Relaxed point defects in SrBa3Ga2Sb2O12 (Pn-3m)

Each is one defect in a periodic cell, named by the atoms that it adds and removes. Nearby atoms may have rearranged, and its site needn't be the most stable one. Unless it was free, the lattice is the bulk crystal's, which may come from another functional.

One O vacancy (Ba12Ga8O47Sb8Sr4, charge +2), loosely relaxed in r2SCAN:
79
Lattice="8.0131 8.0131 0 8.0131 0 -8.0131 0 8.0131 -8.0131" pbc="T T T"
Sr 10.096 10.095 -14.021
O 12.006 12.005 -14.01
Ba 13.989 13.987 -14.021
O 9.938 8.041 -12.154
O 8.043 9.936 -12.154
O 8.01 6.078 -12.081
O 6.078 8.009 -12.079
O 11.993 10.024 -12.035
O 10.026 11.992 -12.035
Sb 12.026 12.024 -12.011
O 14.024 12.052 -11.98
O 12.053 14.021 -11.98
Sb 8.012 8.011 -11.799
O 7.996 4.01 -10.003
Ba 10.04 5.982 -9.979
O 4.013 7.994 -10.004
O 12.054 7.992 -10.012
Ba 5.982 10.039 -9.98
Ba 10.041 10.038 -9.981
Ba 14.01 10.027 -10.04
O 12.042 12.04 -10.02
O 7.993 12.053 -10.012
Ba 10.027 14.011 -10.039
Sr 5.957 5.956 -9.935
O 7.994 7.99 -9.911
O 6.02 4.014 -8.038
Sb 8.016 3.994 -7.998
O 10.008 3.972 -7.99
O 4.017 6.019 -8.038
O 7.988 5.985 -8.029
O 12.06 6.023 -8.046
Sb 3.996 8.015 -7.999
O 5.987 7.987 -8.029
Ga 8.012 8.01 -7.954
O 10.037 8.034 -7.987
Sb 12.027 8.013 -8.005
O 14.069 8.005 -7.964
O 3.975 10.008 -7.99
O 8.034 10.036 -7.989
O 12.003 10.005 -7.998
Sb 8.014 12.027 -8.005
O 10.006 12.002 -7.999
Ga 12.015 12.014 -8.013
O 6.024 12.061 -8.048
O 8.007 14.069 -7.962
O 8.044 1.948 -7.903
O 1.952 8.042 -7.906
Ba 5.972 2.035 -6.004
O 3.982 3.981 -5.997
O 8.036 3.984 -6.01
Ba 2.036 5.971 -6.005
Ba 6.007 6.006 -6.016
Ba 10.022 6.011 -6.015
O 3.985 8.034 -6.01
O 8.036 8.035 -6.018
O 12.012 8.033 -6.014
Ba 6.012 10.022 -6.015
Sr 10.012 10.012 -6.019
O 8.034 12.009 -6.013
Sb 8.015 8.014 -4.051
O 3.991 2.006 -4.015
O 2.008 3.991 -4.015
Sb 4.004 4.002 -4
O 6.005 4.021 -3.973
Ga 8.016 4.042 -4.021
O 4.024 6.003 -3.973
O 7.994 6.026 -4.002
Ga 4.042 8.014 -4.021
O 6.027 7.994 -4.003
O 10.002 8.033 -4.043
Ga 11.987 8.013 -4.015
O 8.036 10 -4.043
Ga 8.014 11.985 -4.015
O 7.991 7.991 -2.085
Ba 2.017 2.014 -2.022
O 4.028 4.027 -2.007
Sr 5.981 5.981 -2.046
Ga 8.013 8.012 -0.241
Ga 4.011 4.01 -0.005

One O vacancy (Ba12Ga8O47Sb8Sr4, charge +1, atomic moments summing to 0.7 μB), loosely relaxed in r2SCAN:
79
Lattice="8.0131 8.0131 0 8.0131 0 -8.0131 0 8.0131 -8.0131" pbc="T T T"
Sr 10.091 10.09 -14.005
O 12.009 12.008 -14.014
Ba 13.993 13.992 -14.002
O 10.031 8.042 -12.08
O 8.042 10.031 -12.078
O 7.996 5.981 -11.997
O 5.981 7.994 -11.996
Sb 8.008 8.007 -11.954
O 12.006 10.03 -12.038
O 10.032 12.005 -12.038
Sb 12.025 12.023 -12.011
O 14.017 12.037 -11.984
O 12.038 14.015 -11.984
O 8 3.975 -9.987
Sr 5.993 5.992 -9.984
Ba 10.02 6.004 -10.004
O 3.977 7.998 -9.988
O 7.999 7.997 -10.012
O 12.084 7.986 -9.998
Ba 6.004 10.019 -10.005
Ba 10.023 10.021 -10.012
Ba 14.008 10.025 -10.029
O 12.044 12.042 -10.016
O 7.988 12.082 -9.998
Ba 10.026 14.008 -10.028
O 7.986 5.992 -8.052
O 5.994 7.985 -8.051
O 6.021 4.014 -8.035
Sb 8.015 3.996 -8
O 10.009 3.974 -7.984
O 4.016 6.019 -8.034
O 12.061 6.024 -8.037
Sb 3.997 8.014 -8.002
Ga 8.012 8.011 -8.01
O 10.032 8.033 -8.006
Sb 12.028 8.014 -8.009
O 14.068 8.005 -7.951
O 3.976 10.008 -7.984
O 8.034 10.031 -8.006
O 12.003 10.005 -7.994
Sb 8.015 12.027 -8.009
O 10.007 12.003 -7.994
Ga 12.017 12.016 -8.014
O 6.025 12.06 -8.038
O 8.006 14.069 -7.951
O 8.044 1.951 -7.89
O 1.953 8.042 -7.892
Ba 5.975 2.034 -5.989
O 3.984 3.984 -6
O 8.033 3.996 -6.019
Ba 2.035 5.974 -5.99
Ba 6.008 6.006 -6.023
Ba 10.02 6.009 -6.022
O 3.997 8.03 -6.02
O 8.038 8.037 -6.03
O 11.999 8.035 -6.022
Ba 6.011 10.019 -6.022
Sr 10.018 10.017 -6.024
O 8.037 11.997 -6.021
Sb 8.013 8.012 -4.055
O 3.981 2.014 -4.017
O 2.015 3.98 -4.018
Sb 4.005 4.003 -4.003
O 5.997 4.032 -3.974
Ga 8.015 4.027 -4.014
O 4.033 5.996 -3.974
O 7.995 6.023 -4.004
Ga 4.028 8.013 -4.014
O 6.025 7.993 -4.005
O 10.002 8.034 -4.043
Ga 11.997 8.013 -4.007
O 8.035 10.001 -4.044
Ga 8.015 11.996 -4.007
O 7.991 7.991 -2.076
Ba 2.017 2.014 -2.01
O 4.028 4.027 -2.005
Sr 5.982 5.981 -2.036
Ga 8.013 8.012 -0.218
Ga 4.012 4.011 -0.003

One Ba vacancy (Ba11Ga8O48Sb8Sr4, charge -2), loosely relaxed in r2SCAN:
79
Lattice="8.0131 8.0131 0 8.0131 0 -8.0131 0 8.0131 -8.0131" pbc="T T T"
O 8.024 8.027 -14.017
Sr 10.024 10.017 -14.03
O 12.012 11.998 -14.016
Ba 14.025 14.02 -14.03
O 10.01 8.034 -12.052
O 10.023 11.926 -12.121
O 8.004 6.015 -12.002
O 6.02 7.983 -11.992
Sb 8.011 8.013 -12.025
O 8.028 10.004 -12.045
O 12.01 10.029 -12.044
Sb 11.99 12.046 -11.998
O 14.007 12.042 -12.001
Ga 8.061 12.062 -11.983
O 12.075 14.015 -12.042
Ga 11.976 15.982 -11.983
O 8.003 4.023 -10.015
Sr 5.933 6.013 -10.02
Ba 10.018 6.008 -10.022
O 4.058 8.024 -10.016
O 8.009 7.994 -10.028
O 12.031 7.99 -10.015
Ba 6.01 10.015 -10.022
Ba 14.025 10.013 -10.026
Ba 10.019 10.054 -10.021
O 7.965 12.002 -10.017
O 12.078 12.005 -10.029
Ga 11.978 12.06 -8.062
Ga 8.06 15.984 -8.061
O 8.026 2.014 -7.997
O 6.021 4.036 -8.047
Sb 8.013 4.005 -8.018
O 10.012 3.978 -7.995
O 4.061 6.014 -8.003
O 8.005 6.002 -8.042
O 12.031 6.015 -8.039
Sb 3.976 7.984 -8.047
O 5.994 7.982 -8.048
Ga 8.005 8.019 -8.012
O 10.026 8.04 -7.992
Sb 12.025 8.012 -8.017
O 14.018 7.979 -8.05
O 4.002 10.001 -8.004
O 8.023 10.03 -8
O 12.012 10.003 -8.003
Ga 4.019 12.012 -8.013
O 6.031 12.049 -8.049
Sb 8.049 12.048 -8.047
O 7.964 14.017 -8.007
O 2.007 8.111 -7.922
O 10.018 11.921 -7.926
Ba 2.005 6.008 -6.053
Ba 6.011 2.001 -6.012
O 3.997 3.986 -6.004
O 8.027 3.991 -6.026
Ba 6.012 6.011 -6.016
Ba 10.021 6.007 -5.976
O 4 8.031 -6.029
O 8.024 8.028 -6.002
O 12.012 8.03 -6.026
Ba 6.011 10.016 -6.014
Sr 10.013 10.017 -6.017
O 8.026 12.002 -6.03
O 10.014 8.103 -4.109
O 3.996 2.013 -4.027
O 2.013 3.984 -4.036
Sb 4.012 4.005 -4.012
O 6.004 4.033 -3.982
O 4.02 6.002 -3.993
O 7.962 6.016 -4.023
Ga 4.02 8.019 -4.019
O 6.03 7.989 -3.987
Sb 8.047 7.984 -3.983
O 8.028 10.002 -4.035
Ga 8.004 12.012 -4.019
Ba 2.006 1.964 -2.006
O 4.019 4.029 -2.016
Sr 6.09 6.007 -2.006
O 7.964 8.032 -2.015

One Sr vacancy (Ba12Ga8O48Sb8Sr3, charge -2), loosely relaxed in r2SCAN:
79
Lattice="8.0131 8.0131 0 8.0131 0 -8.0131 0 8.0131 -8.0131" pbc="T T T"
Ga 8.051 8.052 -15.992
Ga 11.98 11.981 -15.99
O 7.964 7.964 -14.018
O 12.068 12.065 -14.018
Ba 14.019 14.021 -14.026
Ga 11.982 8.05 -12.061
Ga 8.051 11.983 -12.061
Ga 8.005 4.015 -12.015
O 7.987 6.021 -12
Ga 4.014 8.004 -12.016
O 6.02 7.986 -11.997
Sb 8.034 8.035 -12.042
O 10.008 7.961 -11.976
O 7.962 10.009 -11.977
O 12.069 10.024 -11.974
Sb 11.998 11.997 -12.043
O 14.012 12.045 -11.999
O 10.025 12.07 -11.976
O 12.046 14.011 -12
Ba 10.016 10.016 -10.054
O 7.985 4.029 -10.01
Sr 6.012 6.011 -10.016
Ba 10.015 6.012 -10.021
O 4.03 7.986 -10.009
O 7.99 7.989 -10.031
O 12.041 7.989 -10.01
Ba 6.015 10.012 -10.022
Ba 14.018 10.015 -10.029
O 7.99 12.042 -10.01
O 12.049 12.047 -10.03
Ba 10.019 14.016 -10.024
O 7.964 2.013 -8.065
O 10.007 4.053 -8.067
O 2.013 7.967 -8.066
O 4.056 10.007 -8.068
Ga 4.016 4.015 -8.025
O 6.021 4.03 -8.044
Sb 8.034 3.989 -7.997
O 4.033 6.019 -8.045
O 7.987 5.999 -8.046
O 12.042 6.019 -8.037
Sb 3.989 8.033 -7.994
O 6 7.985 -8.046
Ga 8.005 8.004 -8.027
O 10.024 8.04 -7.989
Sb 12.021 8.009 -8.021
O 14.014 7.989 -8.039
O 8.038 10.023 -7.99
O 11.997 10.007 -7.993
O 6.02 12.045 -8.041
Sb 8.011 12.02 -8.02
O 10.009 11.992 -7.991
O 7.993 14.013 -8.039
Ba 6.044 2.002 -6.008
O 3.984 3.981 -6.004
O 7.963 4.058 -6.023
Ba 2.008 6.042 -6.011
Ba 6.009 6.013 -6.017
Ba 10.019 5.974 -6.013
O 4.058 7.962 -6.022
O 8.037 8.033 -6.006
O 11.996 8.041 -6.023
Ba 5.976 10.014 -6.01
Sr 10.015 10.018 -6.017
O 8.039 11.995 -6.022
O 3.981 2.011 -4.034
O 2.012 3.983 -4.035
Sb 4.009 4.01 -4.007
O 6 4.027 -3.987
O 4.029 5.999 -3.987
O 7.99 6.019 -3.984
O 6.019 7.991 -3.986
Sb 8.007 8.01 -4.009
O 10.006 8.035 -4.036
O 8.04 10.007 -4.037
Ba 2.004 2.005 -1.974
O 4.029 4.027 -2.016
Sr 6.007 6.011 -2.005
O 7.995 7.992 -2.016

One Ga vacancy (Ba12Ga7O48Sb8Sr4, charge -3), loosely relaxed in r2SCAN:
79
Lattice="8.0131 8.0131 0 8.0131 0 -8.0131 0 8.0131 -8.0131" pbc="T T T"
Sr 9.881 9.88 -14.164
Ba 14.109 14.106 -14.104
O 12.018 12.016 -14.003
O 8.045 8.045 -13.863
O 7.992 6.003 -11.959
Ga 4.008 8.012 -12.019
O 6.005 7.988 -11.957
Sb 8.016 8.015 -11.971
O 10.029 8.031 -11.997
O 8.034 10.028 -11.996
O 12.021 10.033 -12.02
Ga 8.015 12.02 -12.019
O 10.036 12.019 -12.019
Sb 12.023 12.019 -12.017
O 14.016 12.046 -11.992
O 12.047 14.012 -11.992
O 7.989 4.069 -10.022
Sr 5.98 5.977 -10.046
Ba 10.042 5.989 -10.038
O 4.07 7.986 -10.022
O 7.998 7.995 -10
O 11.996 7.994 -10.027
Ba 5.99 10.04 -10.039
Ba 10.04 10.036 -10.039
O 7.997 11.995 -10.028
O 12.049 12.046 -10.024
Ba 14.11 9.934 -9.932
Ba 9.937 14.109 -9.931
O 8.049 2.165 -7.981
Ga 4.008 4.006 -8.012
O 10.031 4.03 -7.995
O 6.006 4.068 -8.036
Sb 8.017 4.056 -8.011
O 4.069 6.003 -8.036
O 7.996 6.027 -8.03
O 11.996 5.997 -8.031
O 2.165 8.048 -7.982
Sb 4.056 8.015 -8.011
O 6.027 7.993 -8.031
Ga 8.014 8.013 -8.012
O 10.001 8.033 -7.994
Sb 11.972 8.01 -8.015
O 13.863 7.978 -8.044
O 4.033 10.029 -7.994
O 8.034 10 -7.996
O 11.961 10.021 -7.989
Ga 4.008 12.019 -8.013
O 5.998 11.994 -8.031
Sb 8.012 11.971 -8.014
O 10.023 11.957 -7.99
O 7.98 13.862 -8.044
Ba 6.091 1.916 -6.092
Ba 1.918 6.09 -6.094
O 3.98 3.979 -6.001
O 8.034 4.03 -5.997
Ba 5.991 5.989 -5.987
Ba 10.039 5.985 -5.988
O 4.033 8.03 -5.998
O 8.031 8.031 -6.025
O 11.959 8.037 -6.003
Ba 5.988 10.037 -5.986
Sr 10.051 10.049 -5.978
O 8.042 11.955 -6.003
Sb 8.012 8.011 -4.054
O 10.024 8.036 -4.068
O 8.038 10.022 -4.066
O 3.982 2.012 -4.033
Ga 0.002 4.006 -4.006
O 2.015 3.98 -4.032
Sb 4.007 4.004 -4.009
O 5.994 4.006 -4.006
O 4.008 5.991 -4.006
O 7.996 5.998 -4.029
Ga 4.008 8.012 -4.006
O 5.999 7.994 -4.029
O 7.985 7.981 -2.162
O 4.012 4.009 -2.022
Ba 1.922 1.918 -1.922
Sr 6.149 6.146 -1.86

One Ga vacancy (Ba12Ga7O48Sb8Sr4, charge -2, atomic moments summing to 0.9 μB), loosely relaxed in r2SCAN:
79
Lattice="8.0131 8.0131 0 8.0131 0 -8.0131 0 8.0131 -8.0131" pbc="T T T"
Sr 9.921 9.91 -14.155
Ba 14.079 14.088 -14.095
O 12.015 12.013 -14.003
O 8.047 8.05 -13.869
O 7.992 6.005 -11.968
Ga 4.008 8.013 -12.019
O 6.009 7.99 -11.965
Sb 8.015 8.011 -11.964
O 10.026 8.035 -12.003
O 8.035 10.025 -12.005
O 12.022 10.032 -12.019
Ga 8.014 12.019 -12.02
O 10.033 12.018 -12.019
Sb 12.022 12.021 -12.015
O 14.017 12.046 -11.991
O 12.05 14.015 -11.991
O 7.99 4.062 -10.022
Sr 5.973 5.973 -10.046
Ba 10.047 5.981 -10.043
O 4.069 7.988 -10.022
O 7.998 7.995 -10
O 12 7.992 -10.027
Ba 5.98 10.042 -10.039
Ba 10.048 10.042 -10.037
O 7.993 12.002 -10.028
O 12.051 12.047 -10.022
Ba 14.092 9.946 -9.937
Ba 9.961 14.096 -9.942
O 7.975 13.863 -8.05
O 8.055 2.161 -7.975
Ga 4.008 4.006 -8.012
O 10.029 4.029 -7.994
O 6.01 4.065 -8.034
Sb 8.018 4.062 -8.014
O 4.069 6.006 -8.035
O 7.997 6.027 -8.028
O 11.996 5.998 -8.032
Sb 4.064 8.015 -8.012
O 6.03 7.992 -8.03
Ga 8.015 8.012 -8.013
O 10 8.031 -7.995
Sb 11.967 8.011 -8.012
O 13.864 7.972 -8.045
O 2.166 8.052 -7.98
O 4.033 10.028 -7.994
O 8.034 9.997 -7.997
O 11.961 10.019 -7.99
Ga 4.008 12.019 -8.012
O 6.001 11.997 -8.031
Sb 8.012 11.962 -8.013
O 10.019 11.961 -7.991
Ba 6.068 1.927 -6.085
Ba 1.938 6.078 -6.086
O 3.978 3.978 -6.003
O 8.036 4.024 -5.998
Ba 5.979 5.986 -5.987
Ba 10.052 5.983 -5.983
O 4.029 8.034 -5.998
O 8.031 8.029 -6.025
O 11.96 8.038 -6.003
Ba 5.983 10.043 -5.986
Sr 10.056 10.052 -5.981
O 8.039 11.962 -6.004
Sb 8.014 8.013 -4.061
O 10.021 8.036 -4.06
O 8.037 10.019 -4.058
O 3.98 2.012 -4.033
Ga 0.001 4.006 -4.007
O 2.012 3.978 -4.034
Sb 4.005 4.007 -4.01
O 5.995 4.006 -4.007
O 4.008 5.994 -4.006
O 7.993 6 -4.021
Ga 4.008 8.013 -4.006
O 6.004 7.991 -4.021
O 7.983 7.975 -2.156
O 4.015 4.012 -2.022
Ba 1.949 1.938 -1.929
Sr 6.109 6.115 -1.871

One Sb vacancy (Ba12Ga8O48Sb7Sr4, charge -5), relaxed in r2SCAN:
79
Lattice="8.0131 8.0131 0 8.0131 0 -8.0131 0 8.0131 -8.0131" pbc="T T T"
O 11.992 11.988 -14.219
O 8.003 8.003 -14.024
Ba 13.877 13.882 -13.881
Sr 10.244 10.245 -13.794
O 8.036 6.047 -11.997
O 6.047 8.038 -11.998
Sb 8.012 8.013 -12.019
O 9.978 7.988 -12.041
O 11.985 9.817 -12.05
O 7.99 9.979 -12.043
O 9.818 11.986 -12.049
O 14.22 12.053 -11.991
O 12.051 14.22 -11.99
Sr 5.779 5.782 -10.246
Ba 10.157 10.159 -10.158
Ba 13.877 10.161 -10.166
Ba 10.16 13.874 -10.16
O 8.036 4.027 -9.979
Ba 9.981 6.043 -9.98
O 4.024 8.038 -9.979
O 8.023 8.022 -10.015
O 12.047 7.952 -9.985
Ba 6.046 9.98 -9.982
O 7.953 12.047 -9.985
O 12.048 12.047 -9.821
O 12.044 6.041 -8.069
O 6.041 12.047 -8.07
Ga 8.015 0.002 -8.012
O 8 2.001 -8.023
Ga 4.01 4.01 -7.998
O 6.047 4.032 -7.994
Sb 8.014 4.006 -8.013
O 9.98 3.98 -8.033
O 4.03 6.046 -7.993
O 8.024 6.011 -8.003
O 2.001 8.005 -8.021
Sb 4.006 8.012 -8.013
O 6.011 8.021 -8.006
Ga 8.01 8.01 -8.014
O 10.022 8.044 -7.988
Sb 12.019 8.012 -8.014
O 14.016 7.982 -8.039
O 3.983 9.979 -8.034
O 8.04 10.022 -7.988
O 11.996 9.985 -7.958
Sb 8.013 12.019 -8.014
O 9.985 11.99 -7.955
O 7.985 14.017 -8.038
Sr 9.96 9.962 -6.066
Ba 6.045 1.967 -6.044
O 3.989 3.988 -5.997
O 7.988 3.986 -6.047
Ba 1.97 6.045 -6.047
Ba 6.044 6.047 -6.045
O 3.987 7.989 -6.048
O 8.042 8.042 -6.004
O 11.99 8.074 -6.042
O 8.072 11.992 -6.042
Ba 10.165 5.863 -5.865
Ba 5.866 10.16 -5.863
Ga 4.009 0.017 -4.003
O 3.99 2.017 -4.023
Ga 0.017 4.009 -4.002
O 2.017 3.991 -4.025
Sb 4.006 4.006 -4.007
O 5.995 4.021 -3.99
Ga 7.995 4.003 -4.011
O 4.022 5.994 -3.99
O 7.958 6.041 -3.985
Ga 4.003 7.994 -4.011
O 6.04 7.956 -3.983
Sb 8.011 8.013 -4.007
O 9.984 8.068 -4.03
O 8.068 9.985 -4.029
Ba 1.965 1.969 -1.968
O 4.024 4.023 -2.017
O 7.985 7.983 -2.009
Sr 6.065 6.064 -1.948
Ga 4.002 4.002 -0.016

One Sb vacancy (Ba12Ga8O48Sb7Sr4, charge -4, atomic moments summing to 0.9 μB), loosely relaxed in r2SCAN:
79
Lattice="8.0131 8.0131 0 8.0131 0 -8.0131 0 8.0131 -8.0131" pbc="T T T"
Ga 8.013 8.013 -16.024
O 11.996 11.995 -14.227
O 8 8 -14.02
Ba 13.88 13.881 -13.886
Sr 10.219 10.223 -13.819
O 11.973 9.809 -12.052
O 8.034 6.037 -11.991
O 6.038 8.038 -11.994
Sb 8.013 8.012 -12.02
O 9.989 7.99 -12.047
O 7.989 9.986 -12.048
O 9.806 11.97 -12.049
O 14.229 12.065 -11.989
O 12.068 14.232 -11.99
Sr 5.801 5.807 -10.222
Ba 10.156 10.159 -10.154
Ba 13.895 10.136 -10.134
Ba 10.14 13.895 -10.148
O 8.041 4.024 -9.98
Ba 9.986 6.041 -9.987
O 4.023 8.043 -9.982
O 8.026 8.025 -10.02
O 12.049 7.952 -9.993
Ba 6.039 9.986 -9.985
O 7.952 12.049 -9.992
O 12.043 12.042 -9.813
O 12.036 6.036 -8.067
O 6.034 12.043 -8.071
O 7.998 2.001 -8.021
Ga 4.012 4.012 -7.976
O 6.042 4.038 -8.003
Sb 8.012 4.006 -8.012
O 9.982 3.975 -8.023
O 4.034 6.043 -8.003
O 8.029 6.011 -8.005
O 2.002 7.999 -8.02
Sb 4.007 8.014 -8.015
O 6.011 8.024 -8.008
Ga 8.013 8.013 -8.015
O 10.026 8.044 -7.989
Sb 12.02 8.013 -8.014
O 14.013 7.98 -8.037
O 3.976 9.982 -8.023
O 8.041 10.026 -7.99
O 12 9.99 -7.958
Sb 8.011 12.019 -8.012
O 9.989 11.998 -7.957
O 7.986 14.013 -8.038
Sr 9.964 9.966 -6.069
Ba 6.039 1.973 -6.041
O 3.99 3.991 -5.991
O 7.983 3.987 -6.045
Ba 1.97 6.038 -6.039
Ba 6.043 6.04 -6.046
O 3.989 7.982 -6.047
O 8.044 8.045 -6.002
O 11.989 8.074 -6.036
O 8.073 11.989 -6.034
Ba 10.143 5.884 -5.879
Ba 5.89 10.143 -5.895
Ga 3.997 0.042 -3.998
O 3.989 2.024 -4.024
Ga 0.041 3.996 -3.997
O 2.023 3.989 -4.023
Sb 4.006 4.006 -4.006
O 5.989 4.022 -3.989
Ga 7.971 4.014 -4.016
O 4.024 5.988 -3.991
O 7.958 6.037 -3.99
Ga 4.017 7.97 -4.017
O 6.039 7.96 -3.99
Sb 8.014 8.01 -4.007
O 9.987 8.068 -4.025
O 8.064 9.986 -4.022
Ba 1.973 1.97 -1.967
O 4.021 4.022 -2.022
O 7.983 7.98 -2.011
Sr 6.061 6.06 -1.945
Ga 3.999 4 -0.037

One interstitial Ba atom (Ba13Ga8O48Sb8Sr4, charge +2), loosely relaxed in r2SCAN:
81
Lattice="8.0131 8.0131 0 8.0131 0 -8.0131 0 8.0131 -8.0131" pbc="T T T"
Ba 10.038 9.994 -15.159
O 8.178 8.147 -13.992
O 11.884 11.853 -13.992
Ba 14.041 14.002 -14.039
Sr 10.025 10.008 -12.599
O 7.989 5.983 -12.067
O 6.017 7.953 -12.067
O 14.048 12.043 -12.067
O 12.078 14.014 -12.069
Ga 12.046 15.998 -12.066
Sb 7.967 7.932 -11.986
Sb 12.099 12.065 -11.986
O 10.013 7.88 -11.855
O 7.907 9.977 -11.852
O 12.149 10.019 -11.858
O 10.054 12.124 -11.851
O 7.934 4.084 -10.078
O 4.12 7.898 -10.081
Sr 6.028 5.99 -10.044
Ba 10.026 6 -10.046
O 7.951 7.917 -10.007
O 12.103 7.928 -9.989
Ba 6.028 9.995 -10.043
Ba 14.031 10.005 -10.046
O 7.958 12.073 -9.99
O 12.115 12.081 -10.007
Ba 10.037 14.003 -10.046
Ba 10.035 9.996 -9.713
O 7.897 2.015 -8.245
O 10.004 4.12 -8.246
O 2.048 7.861 -8.248
O 4.157 9.97 -8.248
Sb 7.963 4.056 -8.103
Sb 4.092 7.927 -8.108
Ga 4.035 4.004 -8.008
O 6.014 4.038 -8.018
O 4.074 5.978 -8.02
O 7.98 6.004 -8.017
O 12.075 5.996 -8.007
O 6.04 7.944 -8.021
Ga 8.014 7.983 -8.008
O 10.048 8.01 -7.984
Sb 12.049 7.981 -8.003
O 14.035 7.956 -8.008
O 8.042 10.018 -7.988
O 12.022 9.983 -7.984
O 6.026 12.045 -8.01
Sb 8.01 12.02 -8.002
O 10.013 11.991 -7.987
O 7.986 14.005 -8.009
O 8.167 3.851 -6.076
O 3.891 8.127 -6.086
Ba 6.045 1.991 -6.03
O 3.996 3.968 -6.028
Ba 2.018 6.015 -6.033
Ba 6.027 5.993 -6.041
Ba 10.027 5.972 -6.032
O 8.05 8.021 -6.028
O 12.013 8.019 -6.032
Ba 6.004 9.999 -6.034
Sr 10.032 9.999 -6.011
O 8.053 11.978 -6.032
O 4.008 2.005 -4.061
O 2.035 3.974 -4.063
Sb 4.031 4.001 -4.056
O 6.018 4.029 -4.051
O 4.059 5.99 -4.052
O 7.989 5.999 -4.051
O 6.028 7.96 -4.05
Sb 8.017 7.986 -4.057
O 10.013 8.01 -4.063
O 8.044 9.982 -4.063
Ga 8.02 12.01 -4.052
Ga 7.942 4.076 -3.965
Ga 4.101 7.917 -3.966
Ba 2.024 1.984 -2.263
O 4.098 4.067 -2.075
O 7.952 7.922 -2.075
Sr 6.023 5.995 -2.029
Ga 4.104 4.075 -0.114
Ga 7.942 7.914 -0.113

One interstitial Sr atom (Ba12Ga8O48Sb8Sr5, charge +2), relaxed in r2SCAN:
81
Lattice="8.0131 8.0131 0 8.0131 0 -8.0131 0 8.0131 -8.0131" pbc="T T T"
Sr 10.035 9.997 -15.269
O 8.241 8.211 -13.984
O 11.818 11.791 -13.983
Ba 14.037 14.008 -14.033
Sr 10.028 10.006 -12.807
O 7.996 5.998 -12.074
O 6.029 7.965 -12.074
O 14.032 12.036 -12.075
O 12.065 14.002 -12.077
Ga 12.045 15.999 -12.063
Sb 7.983 7.953 -11.976
Sb 12.077 12.047 -11.975
O 10.019 7.936 -11.829
O 7.962 9.988 -11.825
O 12.097 10.012 -11.825
O 10.042 12.069 -11.824
O 7.931 4.086 -10.074
O 4.116 7.9 -10.074
Sr 6.024 5.994 -10.033
Ba 10.028 5.994 -10.034
O 7.937 7.905 -9.996
O 12.121 7.908 -9.977
Ba 6.024 9.998 -10.034
Ba 14.036 10.002 -10.037
O 7.936 12.095 -9.977
O 12.128 12.096 -9.995
Ba 10.033 14.006 -10.034
Ba 10.032 10 -9.775
O 7.966 1.999 -8.246
O 10.021 4.049 -8.244
O 2.031 7.934 -8.244
O 4.084 9.988 -8.245
Sb 7.985 4.035 -8.093
Sb 4.067 7.953 -8.093
Ga 4.03 4 -8.007
O 6.03 4.024 -7.997
O 4.056 5.997 -7.995
O 7.994 5.99 -7.998
O 12.068 5.989 -7.987
O 6.021 7.962 -7.997
Ga 8.019 7.99 -8.007
O 10.049 8.01 -7.99
Sb 12.049 7.982 -7.995
O 14.043 7.964 -7.988
O 8.04 10.021 -7.992
O 12.022 9.982 -7.991
O 6.018 12.038 -7.985
Sb 8.012 12.02 -7.995
O 10.012 11.993 -7.991
O 7.994 14.014 -7.985
O 8.248 3.769 -6.087
O 3.803 8.214 -6.085
Ba 6.053 1.99 -6.025
O 3.996 3.968 -6.03
Ba 2.019 6.023 -6.028
Ba 6.027 5.994 -6.039
Ba 10.027 5.963 -6.028
O 8.049 8.021 -6.031
O 12.012 8.02 -6.025
Ba 5.993 9.999 -6.027
Sr 10.032 10 -6.027
O 8.052 11.979 -6.024
O 4.013 2.007 -4.062
O 2.036 3.983 -4.063
Sb 4.035 4.005 -4.058
O 6.029 4.023 -4.068
O 4.052 6 -4.067
O 7.995 5.987 -4.068
O 6.018 7.964 -4.065
Sb 8.012 7.981 -4.06
O 10.011 8.004 -4.065
O 8.036 9.98 -4.064
Ga 8.018 12.011 -4.049
Ga 7.964 4.052 -3.939
Ga 4.082 7.936 -3.947
Ba 2.02 1.987 -2.284
O 4.111 4.081 -2.076
O 7.941 7.909 -2.077
Sr 6.025 5.996 -2.015
Ga 4.081 4.053 -0.095
Ga 7.967 7.939 -0.097
